Relaxed surfaces of In2SnMgN4 (Pmn21)

Miller indices refer to the conventional cell with roughly a = 7.0 Å, b = 6.0 Å, c = 5.6 Å. A slab's termination, or an adsorbate's site, needn't be the most stable one. Unless it was free, the lattice is the bulk crystal's, which may come from another functional.

A (010) slab with O added as an adsorbate (8 In, 4 Mg, 16 N, 1 O and 4 Sn atoms), relaxed in r2SCAN+rVV10 with the first 20 atoms held:
33
Lattice="5.5906 0 0 0 6.9684 0 0 0 24.3248" pbc="T T F"
N 3.432 1.75 5.964
N 3.432 5.219 5.964
In 5.46 1.746 6.177
In 5.46 5.223 6.177
Sn 2.849 0 6.807
Mg 2.826 3.484 6.84
N 0.779 0 6.931
N 0.762 3.484 6.995
N 3.535 0 8.814
Mg 0.031 0 8.947
N 3.548 3.484 8.877
Sn 0.018 3.484 8.967
In 2.839 1.724 9.861
N 0.663 1.754 9.876
N 0.663 5.215 9.876
In 2.839 5.244 9.861
N 3.458 1.731 11.949
N 3.458 5.238 11.949
In 0.043 1.76 11.964
In 0.043 5.208 11.964
Mg 2.858 3.498 12.893
Sn 2.805 6.961 12.874
N 0.777 3.487 12.994
N 0.741 6.968 12.967
N 3.566 0.012 14.803
N 3.633 3.5 14.892
Mg 0.047 0.009 15.038
Sn 0.114 3.391 14.964
In 2.74 1.746 15.66
N 0.773 5.19 15.802
N 0.712 1.719 15.897
In 3.042 5.255 15.955
O 5.301 5.643 16.676

A (010) slab with O added as an adsorbate (8 In, 4 Mg, 16 N, 1 O and 4 Sn atoms), relaxed in r2SCAN+rVV10 with the first 20 atoms held:
33
Lattice="5.5906 0 0 0 6.9684 0 0 0 24.3248" pbc="T T F"
N 3.432 1.75 5.964
N 3.432 5.219 5.964
In 5.46 1.746 6.177
In 5.46 5.223 6.177
Sn 2.849 0 6.807
Mg 2.826 3.484 6.84
N 0.779 0 6.931
N 0.762 3.484 6.995
N 3.535 0 8.814
Mg 0.031 0 8.947
N 3.548 3.484 8.877
Sn 0.018 3.484 8.967
In 2.839 1.724 9.861
N 0.663 1.754 9.876
N 0.663 5.215 9.876
In 2.839 5.244 9.861
N 3.458 1.731 11.949
N 3.458 5.238 11.949
In 0.043 1.76 11.964
In 0.043 5.208 11.964
N 0.764 0.003 12.95
Sn 2.827 0.011 12.886
Mg 2.838 3.467 12.909
N 0.756 3.479 13.001
N 3.576 6.942 14.825
N 3.576 3.477 14.887
Mg 0.07 6.89 14.941
Sn 0.073 3.545 14.977
In 2.705 5.219 15.685
N 0.336 1.705 15.948
N 0.676 5.224 15.897
In 3.33 1.701 16.066
O 1.366 1.749 16.925

A (010) slab with O added as an adsorbate (8 In, 4 Mg, 16 N, 1 O and 4 Sn atoms, net moment 2 μB), relaxed in r2SCAN+rVV10 with the first 20 atoms held:
33
Lattice="5.5906 0 0 0 6.9684 0 0 0 24.3248" pbc="T T F"
N 3.432 1.75 5.964
N 3.432 5.219 5.964
In 5.46 1.746 6.177
In 5.46 5.223 6.177
Sn 2.849 0 6.807
Mg 2.826 3.484 6.84
N 0.779 0 6.931
N 0.762 3.484 6.995
N 3.535 0 8.814
Mg 0.031 0 8.947
N 3.548 3.484 8.877
Sn 0.018 3.484 8.967
In 2.839 1.724 9.861
N 0.663 1.754 9.876
N 0.663 5.215 9.876
In 2.839 5.244 9.861
N 3.458 1.731 11.949
N 3.458 5.238 11.949
In 0.043 1.76 11.964
In 0.043 5.208 11.964
N 0.781 0 12.92
Sn 2.842 0 12.868
N 0.755 3.484 13.049
Mg 2.869 3.484 13.025
N 3.64 0.001 14.703
Mg 0.069 0.001 14.884
Sn 0.081 3.486 15.011
N 3.611 3.485 15.236
N 0.878 1.72 15.68
N 0.878 5.251 15.681
In 3.005 1.543 16.104
In 3.006 5.428 16.104
O 3.25 0 17.445

A (010) slab with O added as an adsorbate (8 In, 4 Mg, 16 N, 1 O and 4 Sn atoms), relaxed in r2SCAN+rVV10 with the first 20 atoms held:
33
Lattice="5.5906 0 0 0 6.9684 0 0 0 24.3248" pbc="T T F"
N 3.432 1.75 5.964
N 3.432 5.219 5.964
In 5.46 1.746 6.177
In 5.46 5.223 6.177
Sn 2.849 0 6.807
Mg 2.826 3.484 6.84
N 0.779 0 6.931
N 0.762 3.484 6.995
N 3.535 0 8.814
Mg 0.031 0 8.947
N 3.548 3.484 8.877
Sn 0.018 3.484 8.967
In 2.839 1.724 9.861
N 0.663 1.754 9.876
N 0.663 5.215 9.876
In 2.839 5.244 9.861
N 3.458 1.731 11.949
N 3.458 5.238 11.949
In 0.043 1.76 11.964
In 0.043 5.208 11.964
N 0.763 0 12.928
Sn 2.82 0 12.876
Mg 2.8 3.486 12.855
N 0.751 3.484 12.974
N 3.665 3.482 14.825
N 3.596 6.967 14.849
Mg 0.059 0.002 14.941
Sn 0.156 3.486 14.998
N 0.663 1.72 15.814
In 2.693 1.673 15.762
N 0.661 5.252 15.811
In 2.691 5.302 15.772
O 3.597 3.491 16.452

A (010) slab with S added as an adsorbate (8 In, 4 Mg, 16 N, 1 S and 4 Sn atoms), relaxed in r2SCAN+rVV10 with the first 20 atoms held:
33
Lattice="5.5906 0 0 0 6.9684 0 0 0 24.3248" pbc="T T F"
N 3.432 1.75 5.964
N 3.432 5.219 5.964
In 5.46 1.746 6.177
In 5.46 5.223 6.177
Sn 2.849 0 6.807
Mg 2.826 3.484 6.84
N 0.779 0 6.931
N 0.762 3.484 6.995
N 3.535 0 8.814
Mg 0.031 0 8.947
N 3.548 3.484 8.877
Sn 0.018 3.484 8.967
In 2.839 1.724 9.861
N 0.663 1.754 9.876
N 0.663 5.215 9.876
In 2.839 5.244 9.861
N 3.458 1.731 11.949
N 3.458 5.238 11.949
In 0.043 1.76 11.964
In 0.043 5.208 11.964
Mg 2.849 3.499 12.9
Sn 2.821 6.956 12.881
N 0.763 3.497 13.008
N 0.754 6.963 12.962
N 3.563 6.94 14.82
N 3.597 3.508 14.88
Mg 0.062 0.023 14.984
Sn 0.083 3.427 14.977
In 2.747 1.736 15.652
N 0.71 1.734 15.854
N 0.72 5.214 15.916
In 2.984 5.239 16.023
S 5.213 5.369 17.351

A (010) slab (8 In, 4 Mg, 16 N and 4 Sn atoms), relaxed in r2SCAN+rVV10 with the first 20 atoms held:
32
Lattice="5.5906 0 0 0 6.9684 0 0 0 24.3248" pbc="T T F"
N 3.432 1.75 5.964
N 3.432 5.219 5.964
In 5.46 1.746 6.177
In 5.46 5.223 6.177
Sn 2.849 0 6.807
Mg 2.826 3.484 6.84
N 0.779 0 6.931
N 0.762 3.484 6.995
N 3.535 0 8.814
Mg 0.031 0 8.947
N 3.548 3.484 8.877
Sn 0.018 3.484 8.967
In 2.839 1.724 9.861
N 0.663 1.754 9.876
N 0.663 5.215 9.876
In 2.839 5.244 9.861
N 3.458 1.731 11.949
N 3.458 5.238 11.949
In 0.043 1.76 11.964
In 0.043 5.208 11.964
N 0.752 0 12.948
Sn 2.813 0 12.856
Mg 2.827 3.484 12.878
N 0.741 3.484 13.01
N 3.556 0 14.829
N 3.574 3.484 14.893
Mg 0.03 0 14.985
Sn 0.052 3.484 15.015
In 2.664 1.738 15.645
In 2.664 5.23 15.645
N 0.637 1.735 15.859
N 0.636 5.234 15.86

A (010) slab (8 In, 4 Mg, 16 N and 4 Sn atoms), relaxed in HSE06+D4 with the first 20 atoms held:
32
Lattice="5.5906 0 0 0 6.9684 0 0 0 24.3248" pbc="T T F"
N 3.432 1.75 5.964
N 3.432 5.219 5.964
In 5.46 1.746 6.177
In 5.46 5.223 6.177
Sn 2.849 0 6.807
Mg 2.826 3.484 6.84
N 0.779 0 6.931
N 0.762 3.484 6.995
N 3.535 0 8.814
Mg 0.031 0 8.947
N 3.548 3.484 8.877
Sn 0.018 3.484 8.967
In 2.839 1.724 9.861
N 0.663 1.754 9.876
N 0.663 5.215 9.876
In 2.839 5.244 9.861
N 3.458 1.731 11.949
N 3.458 5.238 11.949
In 0.043 1.76 11.964
In 0.043 5.208 11.964
Sn 2.812 0 12.827
N 0.761 0 12.915
Mg 2.816 3.484 12.853
N 0.733 3.484 12.984
N 3.543 0 14.792
Mg 0.02 0 14.94
N 3.567 3.484 14.863
Sn 0.039 3.484 14.973
In 2.651 1.74 15.574
In 2.651 5.228 15.574
N 0.637 1.741 15.795
N 0.637 5.228 15.795

A (010) slab with O added as an adsorbate (8 In, 4 Mg, 16 N, 1 O and 4 Sn atoms), relaxed in HSE06+D4 with the first 20 atoms held:
33
Lattice="5.5906 0 0 0 6.9684 0 0 0 24.3248" pbc="T T F"
N 3.432 1.75 5.964
N 3.432 5.219 5.964
In 5.46 1.746 6.177
In 5.46 5.223 6.177
Sn 2.849 0 6.807
Mg 2.826 3.484 6.84
N 0.779 0 6.931
N 0.762 3.484 6.995
N 3.535 0 8.814
Mg 0.031 0 8.947
N 3.548 3.484 8.877
Sn 0.018 3.484 8.967
In 2.839 1.724 9.861
N 0.663 1.754 9.876
N 0.663 5.215 9.876
In 2.839 5.244 9.861
N 3.458 1.731 11.949
N 3.458 5.238 11.949
In 0.043 1.76 11.964
In 0.043 5.208 11.964
Sn 2.801 6.962 12.841
Mg 2.85 3.498 12.865
N 0.749 6.967 12.933
N 0.77 3.486 12.967
N 3.559 0.026 14.76
Sn 0.107 3.397 14.924
N 3.634 3.501 14.861
Mg 0.043 0 15.003
In 2.728 1.754 15.586
N 0.78 5.172 15.743
N 0.717 1.725 15.825
In 3.032 5.265 15.859
O 5.307 5.638 16.606

A (010) slab with S added as an adsorbate (8 In, 4 Mg, 16 N, 1 S and 4 Sn atoms), relaxed in HSE06+D4 with the first 20 atoms held:
33
Lattice="5.5906 0 0 0 6.9684 0 0 0 24.3248" pbc="T T F"
N 3.432 1.75 5.964
N 3.432 5.219 5.964
In 5.46 1.746 6.177
In 5.46 5.223 6.177
Sn 2.849 0 6.807
Mg 2.826 3.484 6.84
N 0.779 0 6.931
N 0.762 3.484 6.995
N 3.535 0 8.814
Mg 0.031 0 8.947
N 3.548 3.484 8.877
Sn 0.018 3.484 8.967
In 2.839 1.724 9.861
N 0.663 1.754 9.876
N 0.663 5.215 9.876
In 2.839 5.244 9.861
N 3.458 1.731 11.949
N 3.458 5.238 11.949
In 0.043 1.76 11.964
In 0.043 5.208 11.964
Mg 2.84 3.5 12.875
N 0.761 6.963 12.929
Sn 2.818 6.956 12.852
N 0.756 3.497 12.983
N 3.597 3.503 14.846
N 3.554 6.948 14.78
Mg 0.055 0.026 14.94
Sn 0.074 3.428 14.938
In 2.735 1.739 15.579
N 0.714 1.74 15.79
N 0.716 5.204 15.857
In 2.977 5.24 15.949
S 5.203 5.371 17.275
